Relaxed surfaces of Hf9In4N6 (P-3m1)

Miller indices refer to the conventional cell with roughly a = 3.2 Å, c = 33.2 Å. A slab's termination, or an adsorbate's site, needn't be the most stable one. Unless it was free, the lattice is the bulk crystal's, which may come from another functional.

A (0001) slab (Hf9In4N6), relaxed in r2SCAN:
19
Lattice="3.2059 0 0 -1.6029 2.7764 0 0 0 45.3233" pbc="T T F"
In 0 0 7.452
Hf 1.603 0.925 9.923
N 0 1.851 11.273
Hf 0 0 12.557
N 1.603 0.925 13.823
Hf 0 1.851 15.149
In 0 0 17.607
Hf 0 1.851 20.061
N 1.603 0.925 21.382
Hf 0 0 22.662
N 0 1.851 23.942
Hf 1.603 0.925 25.263
In 0 0 27.717
Hf 1.603 0.925 30.175
N 0 1.851 31.5
Hf 0 0 32.767
N 1.603 0.925 34.05
Hf 0 1.851 35.4
In 0 0 37.871
